Relaxed structures: P42/mnm MoO2(001) on P42/nmc ZrO2(001)

1 cell of MoO2(001) on 2 of ZrO2(001), with [010] along [110]; the film is strained by +3.5% and +3.5% in the plane and −1.9% along its normal. The learned potential PET-MAD placed the film on the substrate, for up to three pairs of terminations. DFT then relaxed up to 6 Å on each side of the interface, with the rest of the substrate held and the rest of the film rigid, and the same atoms of each slab alone.

The interface (9 Mo, 46 O and 14 Zr atoms), relaxed in r2SCAN+rVV10:
69
Lattice="3.5958 3.5958 0 -3.5958 3.5958 0 0 0 43.2" pbc="T T F"
O -1.817 3.603 6.894
O 1.779 3.603 6.894
Zr 1.781 1.804 7.841
Zr 1.781 5.4 7.841
O -0.016 1.808 8.779
O -0.016 5.404 8.779
O -1.815 3.605 9.511
O 1.781 3.605 9.511
Zr -0.019 3.597 10.481
Zr 3.577 3.597 10.481
O -0.007 1.799 11.486
O -0.007 5.395 11.486
O -1.8 3.596 12.091
O 1.796 3.596 12.091
Zr -1.798 1.798 13.1
Zr 1.798 1.798 13.1
O 0 1.798 14.141
O 0 5.394 14.141
O -1.798 3.596 14.66
O 1.798 3.596 14.66
Zr 0 0 15.701
Zr 0 3.596 15.701
O 0 1.798 16.742
O 0 5.394 16.742
O -1.798 3.596 17.261
O 1.798 3.596 17.261
Zr -1.798 1.798 18.302
Zr 1.798 1.798 18.302
O 0.003 1.786 19.345
O -0.005 5.384 19.306
O -1.813 3.562 19.904
O 1.789 3.609 19.88
Zr 0 3.611 20.873
Zr 3.576 3.607 20.944
O -0.291 5.366 21.822
O 0.016 1.854 21.959
O -2.011 3.557 22.597
O 1.839 3.715 22.554
Zr 1.793 1.809 23.466
Zr -1.631 1.83 23.634
O 0.037 5.513 24.34
O 0.1 2.577 24.397
O -1.891 4.16 25.456
O 2.002 4.241 25.507
Mo 0.029 4.078 25.79
O 0.018 5.742 26.934
Mo 0.031 0.505 26.984
O 0.055 2.514 26.963
O -1.987 4.12 28.212
Mo 0.039 4.133 28.23
O 2.059 4.136 28.216
Mo 0.04 0.53 29.466
O 0.037 2.566 29.577
O 0.034 5.688 29.566
O -1.981 4.126 30.913
Mo 0.039 4.126 30.912
O 2.054 4.122 30.912
O 0.037 2.559 32.3
O 0.038 5.689 32.3
Mo 0.037 0.525 32.467
Mo 0.036 4.122 33.631
O -1.977 4.121 33.668
O 2.049 4.122 33.664
Mo 0.034 0.528 34.954
O 0.036 2.526 34.958
O 0.037 5.72 34.956
Mo 0.035 4.124 36.052
O -1.814 4.127 36.292
O 1.887 4.127 36.283

The strained slab of P42/mnm MoO2(001) alone (9 Mo and 18 O atoms), relaxed in r2SCAN+rVV10:
27
Lattice="3.5958 3.5958 0 -3.5958 3.5958 0 0 0 24" pbc="T T F"
O -1.825 4.136 6.698
O 1.881 4.135 6.699
Mo 0.028 4.136 6.882
Mo 0.028 0.54 8.033
O 0.029 2.539 7.988
O 0.028 5.732 7.988
O -1.988 4.136 9.302
O 2.045 4.135 9.302
Mo 0.028 4.136 9.385
Mo 0.029 0.541 10.537
O 0.027 2.553 10.632
O 0.029 5.717 10.633
O -1.99 4.137 11.964
Mo 0.029 4.136 11.963
O 2.044 4.132 11.963
O 0.027 2.57 13.35
O 0.029 5.699 13.35
Mo 0.028 0.535 13.518
O -1.987 4.131 14.718
Mo 0.026 4.132 14.682
O 2.04 4.132 14.715
Mo 0.024 0.538 16.005
O 0.026 2.536 16.009
O 0.028 5.731 16.007
Mo 0.026 4.134 17.103
O -1.823 4.138 17.342
O 1.877 4.137 17.334
